Relaxed structures: CuIn3As2Se2

In CuIn3As2Se2, every Cu atom was replaced by Na, K or Au. Each began in the structure of CuIn3As2Se2, and the atoms and the lattice relaxed within its symmetry.

CuIn3As2Se2 (P-4m2), relaxed in PBEsol (VASP):
{"group": "P-4m2", "cell": {"a": 4.229, "c": 11.712}, "sites": [["As", "2g", 0, 0.5, 0.3675], ["Cu", "1a", 0, 0, 0], ["In", "1d", 0, 0, 0.5], ["In", "2f", 0.5, 0.5, 0.2359], ["Se", "2g", 0, 0.5, 0.8993]]}

CuIn3As2Se2 (P-4m2), relaxed in SG4 (VASP):
{"group": "P-4m2", "cell": {"a": 4.226, "c": 11.682}, "sites": [["As", "2g", 0, 0.5, 0.3674], ["Cu", "1a", 0, 0, 0], ["In", "1d", 0, 0, 0.5], ["In", "2f", 0.5, 0.5, 0.2356], ["Se", "2g", 0, 0.5, 0.8995]]}

CuIn3As2Se2 (P-4m2), relaxed in LDA (SIESTA):
{"group": "P-4m2", "cell": {"a": 4.212, "c": 11.594}, "sites": [["As", "2g", 0, 0.5, 0.3674], ["Cu", "1a", 0, 0, 0], ["In", "1d", 0, 0, 0.5], ["In", "2f", 0.5, 0.5, 0.2356], ["Se", "2g", 0, 0.5, 0.9005]]}

NaIn3As2Se2 (P-4m2), relaxed in SG4 (VASP):
{"group": "P-4m2", "cell": {"a": 4.261, "c": 12.969}, "sites": [["As", "2g", 0, 0.5, 0.382], ["In", "1d", 0, 0, 0.5], ["In", "2f", 0.5, 0.5, 0.2644], ["Na", "1a", 0, 0, 0], ["Se", "2g", 0, 0.5, 0.8532]]}

NaIn3As2Se2 (P-4m2), relaxed in r2SCAN (VASP):
{"group": "P-4m2", "cell": {"a": 4.281, "c": 12.939}, "sites": [["As", "2g", 0, 0.5, 0.3812], ["In", "1d", 0, 0, 0.5], ["In", "2f", 0.5, 0.5, 0.2629], ["Na", "1a", 0, 0, 0], ["Se", "2g", 0, 0.5, 0.8551]]}

NaIn3As2Se2 (P-4m2), relaxed in LDA (SIESTA):
{"group": "P-4m2", "cell": {"a": 4.239, "c": 12.732}, "sites": [["As", "2g", 0, 0.5, 0.3805], ["In", "1d", 0, 0, 0.5], ["In", "2f", 0.5, 0.5, 0.2613], ["Na", "1a", 0, 0, 0], ["Se", "2g", 0, 0.5, 0.8585]]}

KIn3As2Se2 (P-4m2), unstable to distortion according to a learned potential, relaxed in SG4 (VASP):
{"group": "P-4m2", "cell": {"a": 4.279, "c": 13.808}, "sites": [["As", "2g", 0, 0.5, 0.3898], ["In", "1d", 0, 0, 0.5], ["In", "2f", 0.5, 0.5, 0.2798], ["K", "1a", 0, 0, 0], ["Se", "2g", 0, 0.5, 0.8302]]}

KIn3As2Se2 (P-4m2), unstable to distortion according to a learned potential, relaxed in r2SCAN (VASP):
{"group": "P-4m2", "cell": {"a": 4.296, "c": 13.869}, "sites": [["As", "2g", 0, 0.5, 0.3897], ["In", "1d", 0, 0, 0.5], ["In", "2f", 0.5, 0.5, 0.2797], ["K", "1a", 0, 0, 0], ["Se", "2g", 0, 0.5, 0.8299]]}

KIn3As2Se2 (P-4m2), unstable to distortion according to a learned potential, relaxed in LDA (SIESTA):
{"group": "P-4m2", "cell": {"a": 4.246, "c": 13.609}, "sites": [["As", "2g", 0, 0.5, 0.3884], ["In", "1d", 0, 0, 0.5], ["In", "2f", 0.5, 0.5, 0.2771], ["K", "1a", 0, 0, 0], ["Se", "2g", 0, 0.5, 0.8348]]}

AuIn3As2Se2 (P-4m2), unstable to distortion according to a learned potential, relaxed in SG4 (VASP):
{"group": "P-4m2", "cell": {"a": 4.287, "c": 12.022}, "sites": [["As", "2g", 0, 0.5, 0.373], ["Au", "1a", 0, 0, 0], ["In", "1d", 0, 0, 0.5], ["In", "2f", 0.5, 0.5, 0.2472], ["Se", "2g", 0, 0.5, 0.8817]]}

AuIn3As2Se2 (P-4m2), unstable to distortion according to a learned potential, relaxed in r2SCAN (VASP):
{"group": "P-4m2", "cell": {"a": 4.304, "c": 12.141}, "sites": [["As", "2g", 0, 0.5, 0.3736], ["Au", "1a", 0, 0, 0], ["In", "1d", 0, 0, 0.5], ["In", "2f", 0.5, 0.5, 0.2485], ["Se", "2g", 0, 0.5, 0.8787]]}

AuIn3As2Se2 (P-4m2), unstable to distortion according to a learned potential, relaxed in LDA (SIESTA):
{"group": "P-4m2", "cell": {"a": 4.274, "c": 11.985}, "sites": [["As", "2g", 0, 0.5, 0.3737], ["Au", "1a", 0, 0, 0], ["In", "1d", 0, 0, 0.5], ["In", "2f", 0.5, 0.5, 0.2485], ["Se", "2g", 0, 0.5, 0.8803]]}

NaIn3As2Se2 (P-4m2), held on the lattice of CuIn3As2Se2, relaxed in PBEsol (VASP):
{"group": "P-4m2", "cell": {"a": 4.229, "c": 11.711}, "sites": [["As", "2g", 0, 0.5, 0.3775], ["In", "1d", 0, 0, 0.5], ["In", "2f", 0.5, 0.5, 0.2555], ["Na", "1a", 0, 0, 0], ["Se", "2g", 0, 0.5, 0.8669]]}

NaIn3As2Se2 (P-4m2), held on the lattice of CuIn3As2Se2, relaxed in SG4 (VASP):
{"group": "P-4m2", "cell": {"a": 4.226, "c": 11.682}, "sites": [["As", "2g", 0, 0.5, 0.3777], ["In", "1d", 0, 0, 0.5], ["In", "2f", 0.5, 0.5, 0.2559], ["Na", "1a", 0, 0, 0], ["Se", "2g", 0, 0.5, 0.8665]]}

NaIn3As2Se2 (P-4m2), held on the lattice of CuIn3As2Se2, relaxed in r2SCAN (VASP):
{"group": "P-4m2", "cell": {"a": 4.247, "c": 11.783}, "sites": [["As", "2g", 0, 0.5, 0.3774], ["In", "1d", 0, 0, 0.5], ["In", "2f", 0.5, 0.5, 0.2555], ["Na", "1a", 0, 0, 0], ["Se", "2g", 0, 0.5, 0.8667]]}

NaIn3As2Se2 (P-4m2), held on the lattice of CuIn3As2Se2, relaxed in LDA (SIESTA):
{"group": "P-4m2", "cell": {"a": 4.212, "c": 11.595}, "sites": [["As", "2g", 0, 0.5, 0.3767], ["In", "1d", 0, 0, 0.5], ["In", "2f", 0.5, 0.5, 0.2541], ["Na", "1a", 0, 0, 0], ["Se", "2g", 0, 0.5, 0.8698]]}
